Relaxed crystal structures

Sr2OF2 (P3m1), relaxed in r2SCAN:
{"group": "P3m1", "cell": {"a": 4.162, "c": 5.479}, "sites": [["Sr", "1b", "1/3", "2/3", 0], ["O", "1c", "2/3", "1/3", 0.0845], ["F", "1b", "1/3", "2/3", 0.4617], ["Sr", "1c", "2/3", "1/3", 0.5214], ["F", "1a", 0, 0, 0.7126]]}

SrO (P-6m2), relaxed in r2SCAN:
{"group": "P-6m2", "cell": {"a": 3.504, "c": 3.182}, "sites": [["Sr", "1a", 0, 0, 0], ["O", "1d", "1/3", "2/3", 0.5]]}

Sr2O(CO3) (Amm2), relaxed in r2SCAN:
{"group": "Amm2", "cell": {"a": 4.572, "b": 4.956, "c": 9.338}, "sites": [["Sr", "2a", 0, 0, 0], ["Sr", "2b", 0.5, 0, 0.3507], ["O", "2a", 0, 0, 0.4107], ["C", "2b", 0.5, 0, 0.6774], ["O", "2b", 0.5, 0, 0.8174], ["O", "4e", 0.5, 0.2262, 0.611]]}

Sr2O(CO3) (Amm2), relaxed in LDA:
{"group": "Amm2", "cell": {"a": 4.436, "b": 4.874, "c": 9.177}, "sites": [["Sr", "2a", 0, 0, 0], ["Sr", "2b", 0.5, 0, 0.3475], ["O", "2a", 0, 0, 0.4156], ["C", "2b", 0.5, 0, 0.6745], ["O", "2b", 0.5, 0, 0.8165], ["O", "4e", 0.5, 0.2294, 0.6073]]}

K3(CO3)F (R3m), relaxed in r2SCAN:
{"group": "R3m", "cell": {"a": 7.63, "c": 7.66}, "sites": [["K", "9b", 0.4998, -0.4998, 0], ["F", "3a", 0, 0, 0.5011], ["C", "3a", 0, 0, -0.0374], ["O", "9b", 0.098, -0.098, -0.0395]]}

SrCO3 (Ama2), relaxed in r2SCAN:
{"group": "Ama2", "cell": {"a": 8.934, "b": 6.679, "c": 4.701}, "sites": [["Sr", "4a", 0, 0, 0], ["C", "4b", 0.25, 0.1458, 0.4293], ["O", "4b", 0.25, 0.1237, 0.1581], ["O", "8c", 0.1233, 0.1588, 0.5598]]}

Sr2(CO3)F2 (Cm), relaxed in r2SCAN:
{"group": "Cm", "cell": {"a": 7.542, "b": 3.978, "c": 7.718, "beta": 90.26}, "sites": [["Sr", "2a", 0.3333, 0, 0.3], ["Sr", "2a", 0.6717, 0, 0.7338], ["F", "2a", 0.3381, 0, 0.6165], ["F", "2a", 0.6605, 0, 0.4061], ["C", "2a", 0.0609, 0, 0.0048], ["O", "2a", 0.2299, 0, -0.0075], ["O", "2a", -0.013, 0, 0.1557], ["O", "2a", -0.0275, 0, -0.1384]]}
